Relaxed surfaces of InScS3 (I41/amd)

Miller indices refer to the conventional cell with roughly a = 7.6 Å, c = 32.2 Å. A slab's termination, or an adsorbate's site, needn't be the most stable one. Unless it was free, the lattice is the bulk crystal's, which may come from another functional.

A (112) slab (16 In, 48 S and 16 Sc atoms), relaxed in r2SCAN with the first 28 atoms held:
80
Lattice="10.7974 0 0 0 16.948 0 0 0 24.4215" pbc="T T F"
S 5.522 2.594 10.242
S 10.674 11.068 10.242
Sc 5.297 5.112 10.851
S 2.797 5.221 10.891
Sc 0.102 13.586 10.851
S 2.601 13.695 10.891
S 7.975 4.941 11.031
S 8.221 13.415 11.031
S 5.357 7.582 11.744
S 0.042 16.056 11.744
In 2.699 7.614 11.799
In 2.699 16.088 11.799
S 0.042 7.647 11.854
S 5.357 16.121 11.854
S 7.975 1.813 12.567
S 8.221 10.287 12.567
S 2.797 1.534 12.707
Sc 5.297 1.642 12.747
S 2.601 10.008 12.707
Sc 0.102 10.116 12.747
S 5.522 4.16 13.356
S 10.674 12.634 13.356
In 9.448 0.093 13.543
In 6.748 8.567 13.543
Sc 8.2 4.188 13.603
S 10.699 4.298 13.636
Sc 7.997 12.662 13.603
S 5.497 12.772 13.636
S 8.507 3.332 7.644
S 2.506 3.619 7.625
S 7.689 11.806 7.644
S 2.893 12.093 7.625
Sc 10.775 3.792 8.033
Sc 5.421 12.266 8.033
S 0.174 6.218 8.273
S 5.225 14.692 8.273
S 5.208 6.078 8.476
S 0.191 14.552 8.476
Sc 2.701 5.958 8.563
Sc 2.698 14.432 8.563
S 8.177 0.138 8.994
S 8.019 8.612 8.994
S 2.513 0.062 9.293
S 2.885 8.536 9.293
In 5.547 8.427 9.393
In 10.649 16.901 9.393
In 2.882 2.52 9.868
Sc 8.146 2.574 9.897
In 2.517 10.994 9.868
Sc 8.05 11.048 9.897
S 0.064 2.465 10.115
In 9.336 6.818 10.066
S 5.335 10.939 10.115
In 6.86 15.292 10.066
S 8.175 6.695 14.314
S 8.021 15.169 14.314
S 2.715 6.822 14.428
S 2.684 15.296 14.428
In 0.062 6.7 14.652
In 5.337 15.174 14.652
S 5.157 0.726 15.108
Sc 2.632 0.976 15.091
S 0.242 9.2 15.108
Sc 2.767 9.45 15.091
S 0.104 0.888 15.381
In 4.211 4.941 15.398
S 5.295 9.362 15.381
In 1.187 13.415 15.398
S 8.187 3.157 15.854
Sc 10.727 3.433 15.869
S 8.009 11.631 15.854
Sc 5.469 11.907 15.869
S 2.525 3.238 16.17
S 2.873 11.712 16.17
In 7.873 5.517 16.608
In 8.323 13.991 16.608
S 10.332 5.765 17.048
S 5.864 14.24 17.048
S 5.564 5.817 17.251
S 10.632 14.291 17.251
